Relaxed surfaces of CdLa2Se4 (Fd-3m)

Miller indices refer to the conventional cell with roughly a = 12.2 Å. A slab's termination, or an adsorbate's site, needn't be the most stable one. Unless it was free, the lattice is the bulk crystal's, which may come from another functional.

A (100) slab (8 Cd, 16 La and 32 Se atoms), relaxed in r2SCAN+rVV10 with the first 26 atoms held:
56
Lattice="8.5899 0 0 0 17.1798 0 0 0 27.7879" pbc="T T F"
Se 2.096 2.147 12.339
Se 6.494 2.147 12.339
Se 2.096 10.737 12.339
Se 6.494 10.737 12.339
La 0 0 12.375
La 0 4.295 12.375
Se 2.096 6.442 12.412
Se 6.494 6.442 12.412
La 0 8.59 12.375
La 0 12.885 12.375
Se 2.096 15.032 12.412
Se 6.494 15.032 12.412
Cd 4.295 2.147 13.894
Cd 4.295 10.737 13.894
Se 0 4.347 15.376
Se 4.295 4.347 15.449
La 2.147 6.442 15.412
La 6.442 6.442 15.412
Se 0 8.538 15.376
Se 4.295 8.538 15.449
Se 0 12.937 15.376
Se 4.295 12.937 15.449
La 2.147 15.032 15.412
La 6.442 15.032 15.412
Se 0 17.128 15.376
Se 4.295 17.128 15.449
Se 4.295 4.327 9.168
Se 4.295 8.558 9.168
Se 4.295 0.092 9.277
Se 0 0.284 9.297
Se 0 12.601 9.297
Se 4.295 12.793 9.277
La 2.3 2.279 9.441
La 6.29 2.279 9.441
Se 0 4.021 9.443
Se 0 8.863 9.443
La 2.3 10.606 9.441
La 6.29 10.606 9.441
Cd 0 15.032 9.388
Cd 4.295 15.032 10.654
Cd 4.295 6.442 10.8
Cd 0 2.361 17.135
Cd 0 10.523 17.135
La 4.295 0.313 18.323
Se 2.316 6.442 18.342
Se 6.274 6.442 18.342
La 4.295 12.571 18.323
Cd 0 15.032 18.267
La 4.295 4.332 18.371
La 4.295 8.553 18.371
Se 2.451 15.032 18.485
Se 6.139 15.032 18.485
Se 2.181 2.162 18.603
Se 6.409 2.162 18.603
Se 2.181 10.723 18.603
Se 6.409 10.723 18.603

A (111) slab (8 Cd, 16 La and 32 Se atoms), relaxed in r2SCAN+rVV10 with the first 22 atoms held:
56
Lattice="8.5899 0 0 0 14.8781 0 0 0 29.6672" pbc="T T F"
Se 6.442 3.72 13.017
Se 2.147 11.159 13.017
Se 0.052 0.03 13.059
Se 4.243 0.03 13.059
Se 2.147 3.66 13.059
Se 4.347 7.469 13.059
Se 8.538 7.469 13.059
Se 6.442 11.099 13.059
Cd 2.147 6.199 13.957
Cd 6.442 13.638 13.957
La 2.147 1.24 14.834
La 6.442 8.679 14.834
Cd 6.442 3.72 15.71
Cd 2.147 11.159 15.71
Se 0.052 2.45 16.608
Se 4.243 2.45 16.608
Se 6.442 6.259 16.608
Se 4.347 9.889 16.608
Se 8.538 9.889 16.608
Se 2.147 13.698 16.608
Se 2.147 6.199 16.651
Se 6.442 13.638 16.651
La 6.442 3.662 8.02
Se 6.442 1.34 9.469
Se 4.384 4.86 9.45
Se 8.501 4.86 9.45
Se 2.147 8.753 9.487
Se 0.16 12.367 9.473
Se 4.135 12.367 9.473
Se 2.147 1.325 9.784
Se 6.442 8.61 9.78
Cd 2.147 6.301 9.92
Cd 6.442 13.179 9.975
La 0.015 9.955 11.211
La 4.28 9.955 11.211
La 2.147 13.62 11.234
La 0.014 2.419 11.379
La 4.28 2.419 11.379
La 6.442 6.25 11.386
La 2.147 3.669 18.281
La 4.309 7.5 18.288
La 8.575 7.5 18.288
La 6.442 11.176 18.433
La 4.31 14.842 18.457
La 8.575 14.842 18.457
Cd 6.442 3.618 19.748
Cd 2.147 11.617 19.692
Se 2.147 1.308 19.887
Se 6.442 8.593 19.884
Se 6.442 1.166 20.18
Se 0.089 5.059 20.217
Se 4.206 5.059 20.217
Se 2.147 8.579 20.198
Se 4.455 12.43 20.194
Se 8.43 12.43 20.194
La 2.147 6.256 21.648

A (100) slab (4 Cd, 8 La and 16 Se atoms), relaxed in r2SCAN+rVV10 with the first 14 atoms held:
28
Lattice="8.5899 0 0 0 8.5899 0 0 0 26.3061" pbc="T T F"
Cd 2.147 4.295 10.857
Se 6.442 2.096 12.339
Se 6.442 6.494 12.339
La 0 0 12.375
La 4.295 0 12.375
Se 2.147 2.096 12.412
Se 2.147 6.494 12.412
Cd 6.442 4.295 13.894
Se 0.052 0 15.376
Se 4.243 0 15.376
La 2.147 2.147 15.412
Se 0.052 4.295 15.449
Se 4.243 4.295 15.449
La 2.147 6.442 15.412
Se 4.59 0 9.22
Se 8.295 0 9.22
Se 4.302 4.295 9.225
Se 8.582 4.295 9.225
La 6.442 2.357 9.497
La 6.442 6.233 9.497
Cd 2.147 0 9.666
Cd 6.442 0 17.191
Se 2.147 2.324 18.269
Se 2.147 6.266 18.269
La 4.335 4.295 18.395
La 8.55 4.295 18.395
Se 6.442 2.253 18.485
Se 6.442 6.337 18.485

A (310) slab (12 Cd, 24 La and 48 Se atoms), relaxed in r2SCAN+rVV10 with the first 28 atoms held:
84
Lattice="12.1479 0 0 0 19.2076 0 0 0 26.2737" pbc="T T F"
Se 12.111 0.937 11.662
La 9.111 0.96 11.708
Cd 10.629 5.762 11.708
Se 6.111 10.541 11.662
La 9.111 10.564 11.708
Cd 7.592 15.366 11.708
Se 6.111 0.984 11.754
Se 12.111 10.587 11.754
Se 3.074 3.888 12.645
Se 3 13.492 12.645
La 6.074 3.842 12.668
Se 9.074 3.795 12.691
La 0 13.445 12.668
Se 9.148 13.399 12.691
Cd 1.518 1.921 13.629
La 3.037 6.723 13.629
Se 6.037 6.699 13.582
Cd 4.555 11.525 13.629
Se 0.037 16.303 13.582
La 3.037 16.326 13.629
Se 0.037 6.746 13.675
Se 6.037 16.35 13.675
La 6.074 0 14.589
Se 9.074 0.046 14.566
La 0 9.604 14.589
Se 3 9.557 14.612
Se 9.148 9.65 14.566
Se 3.074 19.161 14.612
Se 5.909 0.086 7.737
Se 0.165 9.69 7.737
Se 6.639 8.776 7.947
Se 11.582 18.379 7.947
La 9.53 8.753 8.068
La 8.692 18.356 8.068
Se 2.818 2.081 8.765
Se 3.256 11.684 8.765
Se 9.109 1.916 8.861
La 12.088 1.936 8.928
La 6.134 11.54 8.928
Se 9.113 11.52 8.861
Cd 6.445 2.272 9.092
Cd 11.777 11.876 9.092
Se 12.007 4.847 9.557
Se 6.215 14.451 9.557
Cd 4.228 0.046 9.775
Se 5.827 4.745 9.757
Cd 1.846 9.65 9.775
Se 0.247 14.349 9.757
La 2.761 4.738 9.882
La 3.313 14.342 9.882
Se 3.14 7.601 10.727
La 6.139 7.635 10.667
Se 9.149 7.733 10.695
Se 2.934 17.205 10.727
La 12.082 17.239 10.667
Se 9.073 17.336 10.695
Se 12.136 2.957 15.405
Se 6.086 12.561 15.405
Se 6.07 2.871 15.492
Se 0.004 12.475 15.492
Cd 7.426 7.88 15.569
Cd 10.796 17.484 15.569
La 9.083 3.046 15.725
La 9.139 12.65 15.725
Se 9.031 5.876 15.821
Se 9.19 15.479 15.821
Se 2.777 5.769 16.518
Se 3.297 15.373 16.518
La 11.77 5.793 16.582
La 6.452 15.397 16.582
Cd 3.865 3.419 16.778
Cd 2.209 13.023 16.778
Se 0.125 8.578 17.334
Se 5.949 18.182 17.334
La 3.005 8.625 17.414
La 3.069 18.229 17.414
Se 5.971 8.536 17.631
Se 0.103 18.14 17.631
La 0.177 1.768 18.034
La 5.897 11.372 18.034
Se 10.335 3.71 18.398
Se 7.887 13.314 18.398
Se 3.021 1.798 18.58
Se 3.052 11.402 18.58

A (311) slab (6 Cd, 12 La and 24 Se atoms), relaxed in r2SCAN+rVV10 with the first 18 atoms held:
42
Lattice="8.5899 0 0 -4.2949 14.2447 0 0 0 26.6282" pbc="T T F"
Se 2.147 2.005 11.505
Se 0.052 9.08 11.483
Se 4.243 9.08 11.483
Se 6.442 1.974 11.571
Cd -2.147 13.597 11.974
La 0 3.885 12.432
La 4.295 3.885 12.432
La 2.147 11.007 12.432
Cd -2.147 8.417 12.889
Se 2.147 5.796 13.292
Se 6.442 5.765 13.358
Se 0.052 12.934 13.38
Se 4.243 12.934 13.38
La 6.442 0.647 14.263
Se -0.052 2.606 15.145
Se 4.347 2.606 15.145
Se -2.147 9.744 15.234
Se 2.147 9.775 15.168
Se 4.207 1.301 7.598
Se -2.164 8.599 7.788
Se 2.162 8.705 8.088
La 2.448 3.044 8.794
La -0.074 10.412 8.876
La 4.38 10.429 8.91
Cd 6.585 6.419 9.105
Se 0.164 4.985 9.555
Se -2.123 12.41 9.589
Cd 5.377 0.458 9.678
Se 4.277 5.131 9.654
Se 2.142 12.297 9.67
La 2.138 7.141 10.541
Cd 2.149 1.239 15.093
Cd 2.139 7.143 15.689
La 6.438 4.58 16.074
La -0.105 11.708 16.302
La 4.4 11.714 16.291
Se 2.146 13.472 16.832
Se -2.146 13.718 16.824
Se -0.049 6.367 17.028
Se 4.334 6.368 17.02
La -2.153 8.217 17.678
Se -2.144 10.88 18.531

A (210) slab (8 Cd, 16 La and 32 Se atoms), relaxed in r2SCAN+rVV10 with the first 21 atoms held:
56
Lattice="12.1479 0 0 -6.074 13.5818 0 0 0 26.571" pbc="T T F"
La 3.037 2.716 11.911
Se 6.037 2.7 11.862
Se -3 9.458 11.927
La 0 9.507 11.911
Se 3 9.556 11.895
Se 0.037 2.733 11.96
Cd 4.555 7.47 12.59
Se 0.037 12.207 13.22
La 0 5.433 13.269
Se 3 5.384 13.286
Se 9.148 5.482 13.253
La 3.037 12.224 13.269
Se 6.037 12.24 13.318
Cd 7.592 3.395 13.948
Se 9.148 1.309 14.644
La 0 1.358 14.627
Se 3 1.407 14.611
La -3.037 8.149 14.627
Se -0.037 8.133 14.578
Se 6.111 8.165 14.676
Cd -1.518 12.903 15.306
Se 7.951 6.433 7.663
Se 3.246 8.275 7.716
La 6.085 8.492 8.146
Se 3.315 4.05 9.215
Se 6.008 11.116 9.184
La 6.214 4.45 9.312
Cd 2.375 6.428 9.316
La 3.046 10.815 9.263
Se 0.146 10.915 9.334
Se 9.042 3.874 9.542
La -2.914 6.698 10.376
Se 3 0.143 10.528
Se 0.067 6.804 10.584
Se 2.8 13.438 10.573
Se 6.186 7.001 10.672
La -0.233 13.469 10.66
Cd 9.766 2.183 11.247
Cd -4.499 11.629 11.241
Se -3.205 10.902 15.602
La 3.395 4.142 15.894
Se 2.991 10.874 15.925
Se 0.322 4.115 15.981
La 6.026 10.93 16.139
Se 6.315 4.054 16.205
Cd 1.833 8.679 16.714
Cd -0.376 6.391 17.082
La 2.411 13.454 17.103
Se 11.392 -0.001 17.233
La 6.262 6.884 17.305
Se -2.927 7.045 17.328
Se 3.386 6.614 17.386
Se -0.329 12.505 17.64
La -2.257 9.945 18.164
Se 6.949 9.551 18.554
Se 0.21 8.364 18.717

A (100) slab (8 Cd, 16 La and 32 Se atoms), relaxed in r2SCAN+rVV10:
56
Lattice="8.5899 0 0 0 17.1798 0 0 0 27.8613" pbc="T T F"
Se 0 4.364 7.687
Se 0 8.521 7.687
Se 4.295 4.476 7.976
La 2.119 6.442 7.962
La 6.471 6.442 7.962
Se 4.295 8.409 7.976
Cd 0 3.062 9.864
Cd 0 9.823 9.864
La 4.295 4.283 10.845
La 4.295 8.602 10.845
Se 2.222 15.032 10.792
Se 6.368 15.032 10.792
Se 2.218 2.092 10.929
Se 6.372 2.092 10.929
Se 2.158 6.442 10.91
Se 6.432 6.442 10.91
Se 2.218 10.793 10.929
Se 6.372 10.793 10.929
La 4.295 13.008 10.965
La 4.295 17.056 10.965
Cd 0 15.032 12.27
Cd 0 6.442 12.507
Se 4.295 0.027 13.87
La 2.147 2.13 13.931
La 6.442 2.13 13.931
Se 4.295 4.216 13.903
Se 4.295 8.669 13.903
La 2.147 10.755 13.931
La 6.442 10.755 13.931
Se 4.295 12.857 13.87
Se 0 0.027 13.992
Se 0 4.216 13.958
Se 0 8.669 13.958
Se 0 12.857 13.992
Cd 4.295 6.442 15.354
Cd 4.295 15.032 15.592
Se 2.077 2.092 16.932
Se 6.513 2.092 16.932
Se 2.077 10.793 16.932
Se 6.513 10.793 16.932
La 0 13.008 16.896
La 0 17.056 16.896
La 0 4.283 17.016
Se 2.137 6.442 16.951
Se 6.453 6.442 16.951
La 0 8.602 17.016
Se 2.073 15.032 17.069
Se 6.517 15.032 17.069
Cd 4.295 3.062 17.997
Cd 4.295 9.823 17.997
Se 0 4.476 19.885
La 2.176 6.442 19.899
La 6.414 6.442 19.899
Se 0 8.409 19.885
Se 4.295 4.364 20.174
Se 4.295 8.521 20.174
